Relaxed crystal structures

Ca2CoSi (P4/nmm), relaxed in r2SCAN:
{"group": "P4/nmm", "origin": 2, "cell": {"a": 3.905, "c": 12.881}, "sites": [["Co", "2a", 0.75, 0.25, 0], ["Si", "2c", 0.25, 0.25, 0.0898], ["Ca", "2c", 0.25, 0.25, 0.8175], ["Ca", "2c", 0.25, 0.25, 0.3947]]}

ZrCoBi2 (P3m1), relaxed in r2SCAN:
{"group": "P3m1", "cell": {"a": 4.388, "c": 11.253}, "sites": [["Bi", "1a", 0, 0, 0], ["Bi", "1b", "1/3", "2/3", 0.1809], ["Co", "1a", 0, 0, 0.2648], ["Zr", "1c", "2/3", "1/3", 0.3425], ["Bi", "1a", 0, 0, 0.5007], ["Co", "1c", "2/3", "1/3", 0.5775], ["Zr", "1b", "1/3", "2/3", 0.6578], ["Bi", "1c", "2/3", "1/3", 0.8204]]}

Hf2CoBi (P4/nmm), relaxed in r2SCAN:
{"group": "P4/nmm", "origin": 2, "cell": {"a": 3.201, "c": 16.99}, "sites": [["Hf", "2c", 0.25, 0.25, 0.0618], ["Co", "2c", 0.25, 0.25, 0.8442], ["Hf", "2c", 0.25, 0.25, 0.2484], ["Bi", "2c", 0.25, 0.25, 0.6154]]}

Hf2CoPb (P4/nmm), relaxed in r2SCAN:
{"group": "P4/nmm", "origin": 2, "cell": {"a": 3.194, "c": 16.511}, "sites": [["Hf", "2c", 0.25, 0.25, 0.0639], ["Co", "2c", 0.25, 0.25, 0.8357], ["Hf", "2c", 0.25, 0.25, 0.2567], ["Pb", "2c", 0.25, 0.25, 0.5995]]}

CaLa2Co (Pnma), relaxed in r2SCAN:
{"group": "Pnma", "cell": {"a": 7.232, "b": 10.364, "c": 6.618}, "sites": [["Ca", "4c", 0.0595, 0.25, 0.8518], ["La", "8d", 0.1526, 0.0817, 0.329], ["Co", "4c", 0.9282, 0.25, 0.3661]]}

La2CoNi (Amm2), relaxed in r2SCAN:
{"group": "Amm2", "cell": {"a": 3.967, "b": 3.932, "c": 12.358}, "sites": [["La", "2a", 0, 0, 0.138], ["Co", "2a", 0, 0, 0.4533], ["La", "2b", 0.5, 0, 0.8684], ["Ni", "2b", 0.5, 0, 0.5683]]}

LaCo (Cmcm), relaxed in r2SCAN:
{"group": "Cmcm", "cell": {"a": 4.07, "b": 12.511, "c": 3.952}, "sites": [["La", "4c", 0, 0.133, 0.25], ["Co", "4c", 0, 0.4572, 0.25]]}

CoNiSb2 (P-3m1), relaxed in r2SCAN:
{"group": "P-3m1", "cell": {"a": 3.901, "c": 5.112}, "sites": [["Co", "1a", 0, 0, 0], ["Ni", "1b", 0, 0, 0.5], ["Sb", "2d", "1/3", "2/3", 0.2425]]}

Sc2CoIn (Fm-3m), relaxed in r2SCAN:
{"group": "Fm-3m", "cell": {"a": 6.774}, "sites": [["Sc", "8c", 0.25, 0.25, 0.25], ["Co", "4a", 0, 0, 0], ["In", "4b", 0.5, 0.5, 0.5]]}

Y2CoIn (P4/mmm), relaxed in r2SCAN:
{"group": "P4/mmm", "cell": {"a": 3.518, "c": 7.503}, "sites": [["Y", "2g", 0, 0, 0.2182], ["Co", "1c", 0.5, 0.5, 0], ["In", "1d", 0.5, 0.5, 0.5]]}

Y2CoIn (Cmcm), relaxed in r2SCAN:
{"group": "Cmcm", "cell": {"a": 3.863, "b": 26.284, "c": 3.797}, "sites": [["Y", "4c", 0, 0.0616, 0.25], ["Y", "4c", 0, 0.2052, 0.25], ["In", "4c", 0, 0.3657, 0.25], ["Co", "4c", 0, 0.4781, 0.25]]}

Y2CoIn (P4/mmm), relaxed in r2SCAN:
{"group": "P4/mmm", "cell": {"a": 3.484, "c": 15.249}, "sites": [["Y", "1a", 0, 0, 0], ["Y", "2g", 0, 0, 0.2172], ["Y", "1b", 0, 0, 0.5], ["Co", "2h", 0.5, 0.5, 0.1146], ["In", "2h", 0.5, 0.5, 0.3591]]}
